Relaxed structures: I4/mmm NbGa3(112) on P2/c ScTaO4(110)

3 cells of NbGa3(112) on 2 of ScTaO4(110), with [1-10] along [001]; the film is strained by −2.5% and −4.7% in the plane and +1.9% along its normal. The learned potential PET-MAD placed the film on the substrate, for up to three pairs of terminations. DFT then relaxed up to 6 Å on each side of the interface, with the rest of the substrate held and the rest of the film rigid, and the same atoms of each slab alone.

The interface (54 Ga, 18 Nb, 80 O, 20 Sc and 20 Ta atoms), relaxed in r2SCAN+rVV10:
192
Lattice="5.1084 0 0 -0.2442 14.8684 0 0 0 46.08" pbc="T T F"
O 1.364 0.898 6.839
O 1.242 8.332 6.839
O 1.822 4.347 6.903
O 1.7 11.781 6.903
Sc 1.596 6.354 7.473
Sc 1.474 13.788 7.473
Ta 1.345 2.64 7.583
Ta 1.222 10.075 7.583
O 4.725 3.022 7.996
O 4.603 10.456 7.996
O 3.352 6.916 8.094
O 3.229 14.351 8.094
O 2.232 2.359 9.218
O 0.611 6.033 9.231
O 2.11 9.793 9.218
O 0.489 13.467 9.231
Ta 4.027 6.923 9.819
Ta 3.905 14.357 9.819
Sc 4.025 3.192 9.867
Sc 3.903 10.627 9.867
O 4.88 1.213 10.067
O 3.115 5.03 10.102
O 4.758 8.648 10.067
O 2.993 12.464 10.102
O 0.668 3.717 10.918
O 2.382 7.325 10.872
O 0.546 11.152 10.918
O 2.26 14.759 10.872
Sc 1.496 1.682 11.132
Ta 1.472 5.409 11.133
Sc 1.373 9.116 11.132
Ta 1.349 12.844 11.133
O 4.951 6.382 11.663
O 4.829 13.817 11.663
O 3.219 2.675 11.787
O 3.097 10.109 11.787
O 2.223 5.328 12.861
O 2.101 12.762 12.861
O 0.537 1.627 12.961
O 0.415 9.061 12.961
Ta 4.014 2.616 13.497
Sc 3.953 6.332 13.498
Ta 3.892 10.05 13.497
Sc 3.831 13.766 13.498
O 3.092 0.713 13.734
O 4.777 4.335 13.701
O 2.97 8.148 13.734
O 4.655 11.769 13.701
O 2.383 2.98 14.56
O 0.575 6.793 14.593
O 2.261 10.414 14.56
O 0.453 14.227 14.593
Ta 1.46 1.078 14.798
Sc 1.399 4.796 14.797
Ta 1.338 8.512 14.798
Sc 1.277 12.23 14.797
O 4.937 2.066 15.333
O 4.815 9.5 15.333
O 3.13 5.8 15.433
O 3.007 13.234 15.433
O 2.223 0.995 16.527
O 2.101 8.429 16.527
O 0.415 4.729 16.627
O 0.293 12.163 16.627
Sc 3.953 1.999 17.163
Ta 3.892 5.717 17.163
Sc 3.831 9.433 17.163
Ta 3.77 13.151 17.163
O 4.777 0.002 17.367
O 2.97 3.815 17.4
O 4.655 7.436 17.367
O 2.847 11.249 17.4
O 2.261 6.082 18.226
O 2.139 13.516 18.226
O 0.575 2.46 18.259
O 0.453 9.895 18.259
Sc 1.399 0.463 18.463
Ta 1.338 4.179 18.464
Sc 1.277 7.897 18.463
Ta 1.216 11.614 18.464
O 4.815 5.168 18.999
O 4.693 12.602 18.999
O 3.129 1.467 19.099
O 3.007 8.901 19.099
O 2.103 4.11 20.2
O 2.022 11.545 20.164
O 0.418 0.409 20.27
O 0.277 7.834 20.299
Ta 3.902 1.389 20.816
Sc 3.839 5.095 20.84
Ta 3.756 8.811 20.831
Sc 3.741 12.546 20.82
O 4.667 3.104 21.039
O 4.553 10.507 21.025
O 2.829 6.881 21.102
O 2.756 14.347 21.056
O 2.278 1.756 21.89
O 0.442 5.56 21.933
O 2.118 9.183 21.861
O 0.344 12.989 21.9
Sc 1.283 3.571 22.141
Ta 1.179 7.29 22.141
Sc 1.225 11.013 22.052
Ta 1.119 14.711 22.122
O 4.85 0.85 22.665
O 4.596 8.212 22.715
O 2.954 11.934 22.743
O 3.043 4.419 22.857
O 1.861 14.598 23.799
O 1.834 7.349 23.872
O 0.454 10.916 23.896
O 0.483 3.764 24.024
Ta 3.969 11.668 24.318
Sc 3.829 0.459 24.382
Ta 3.893 4.159 24.512
Sc 3.55 8.065 24.476
O 4.43 13.498 24.75
O 3.913 6.056 25.035
O 3.133 10.085 24.994
O 3.431 2.345 25.058
Ga 1.02 1.125 26.807
Ga 0.797 11.104 26.808
Ga 4.525 13.561 26.775
Ga 1.08 6.011 26.901
Ga 2.077 13.543 27.077
Ga 2.312 3.641 27.236
Nb 3.629 6.021 27.167
Nb 3.372 10.912 27.201
Nb 3.57 1.216 27.283
Ga 4.896 3.617 27.349
Ga 2.226 8.439 27.32
Ga 4.79 8.56 27.257
Ga 2.132 12.161 29.435
Ga 4.719 12.163 29.382
Ga 3.386 14.514 29.411
Ga 2.302 2.25 29.52
Ga 4.87 2.231 29.534
Ga 3.558 4.676 29.494
Ga 4.813 7.19 29.509
Ga 3.479 9.641 29.487
Nb 0.922 9.688 29.507
Nb 0.826 14.667 29.471
Nb 1.005 4.772 29.608
Ga 2.249 7.172 29.569
Ga 2.348 0.922 31.816
Ga 4.884 0.919 31.829
Ga 1.022 3.383 31.829
Ga 0.943 8.38 31.82
Nb 3.498 8.377 31.85
Ga 2.185 10.856 31.818
Ga 4.724 10.861 31.815
Ga 0.857 13.305 31.773
Nb 3.412 13.325 31.839
Nb 3.575 3.414 31.867
Ga 2.267 5.888 31.874
Ga 4.81 5.896 31.858
Nb 1.048 2.087 34.158
Ga 3.602 2.09 34.159
Ga 2.282 4.564 34.16
Ga 4.845 4.564 34.155
Nb 0.967 7.043 34.158
Ga 3.521 7.046 34.159
Ga 2.201 9.52 34.16
Ga 4.764 9.521 34.155
Nb 0.885 11.999 34.158
Ga 3.439 12.002 34.159
Ga 2.119 14.476 34.16
Ga 4.682 14.477 34.155
Nb 3.636 0.735 36.459
Ga 1.081 0.869 36.49
Ga 2.341 3.243 36.495
Ga 4.853 3.243 36.499
Nb 3.555 5.691 36.459
Ga 0.999 5.825 36.49
Ga 2.26 8.199 36.495
Ga 4.771 8.199 36.499
Nb 3.473 10.648 36.459
Ga 0.918 10.781 36.49
Ga 2.178 13.155 36.495
Ga 4.69 13.155 36.499
Nb 1.038 4.378 38.636
Nb 0.957 9.334 38.636
Nb 0.875 14.29 38.636
Ga 2.329 1.892 38.841
Ga 4.937 1.881 38.838
Ga 2.248 6.848 38.841
Ga 4.855 6.837 38.838
Ga 2.167 11.805 38.841
Ga 4.774 11.793 38.838
Ga 3.59 4.407 39.27
Ga 3.509 9.363 39.27
Ga 3.427 14.319 39.27

The strained slab of I4/mmm NbGa3(112) alone (54 Ga and 18 Nb atoms), relaxed in r2SCAN+rVV10:
72
Lattice="5.1084 0 0 -0.2442 14.8684 0 0 0 25.6" pbc="T T F"
Ga 1.052 1.038 6.574
Ga 0.97 5.994 6.574
Ga 0.889 10.95 6.574
Ga 2.304 3.577 6.947
Ga 2.222 8.533 6.947
Ga 2.141 13.49 6.947
Ga 4.814 3.586 6.956
Ga 4.733 8.542 6.956
Ga 4.651 13.498 6.956
Nb 3.604 1.077 7.128
Nb 3.522 6.033 7.128
Nb 3.441 10.989 7.128
Ga 2.301 2.231 9.285
Ga 4.885 2.229 9.284
Ga 3.554 4.604 9.289
Nb 0.998 4.743 9.315
Ga 2.22 7.187 9.285
Ga 4.804 7.185 9.284
Ga 3.472 9.561 9.289
Nb 0.917 9.699 9.315
Ga 2.139 12.143 9.285
Ga 4.722 12.141 9.284
Ga 3.391 14.517 9.289
Nb 0.835 14.655 9.315
Ga 2.349 0.919 11.62
Ga 4.889 0.92 11.624
Ga 1.024 3.376 11.6
Ga 2.268 5.875 11.62
Ga 4.808 5.877 11.624
Ga 0.942 8.332 11.6
Ga 2.186 10.832 11.62
Ga 4.726 10.833 11.624
Ga 0.861 13.289 11.6
Nb 3.578 3.402 11.663
Nb 3.496 8.359 11.663
Nb 3.415 13.315 11.663
Nb 1.051 2.07 13.953
Ga 3.604 2.073 13.954
Ga 2.285 4.546 13.955
Ga 4.848 4.547 13.95
Nb 0.969 7.026 13.953
Ga 3.523 7.029 13.954
Ga 2.203 9.503 13.955
Ga 4.766 9.503 13.95
Nb 0.888 11.982 13.953
Ga 3.441 11.985 13.954
Ga 2.122 14.459 13.955
Ga 4.685 14.459 13.95
Nb 3.639 0.718 16.254
Ga 1.083 0.851 16.285
Ga 2.343 3.225 16.291
Ga 4.855 3.226 16.295
Nb 3.557 5.674 16.254
Ga 1.001 5.808 16.285
Ga 2.262 8.181 16.291
Ga 4.774 8.182 16.295
Nb 3.476 10.63 16.254
Ga 0.92 10.764 16.285
Ga 2.181 13.138 16.291
Ga 4.692 13.138 16.295
Nb 1.041 4.36 18.431
Nb 0.959 9.316 18.431
Nb 0.878 14.272 18.431
Ga 2.332 1.875 18.636
Ga 4.939 1.863 18.633
Ga 2.25 6.831 18.636
Ga 4.858 6.819 18.633
Ga 2.169 11.787 18.636
Ga 4.776 11.776 18.633
Ga 3.592 4.389 19.065
Ga 3.511 9.345 19.065
Ga 3.429 14.302 19.065
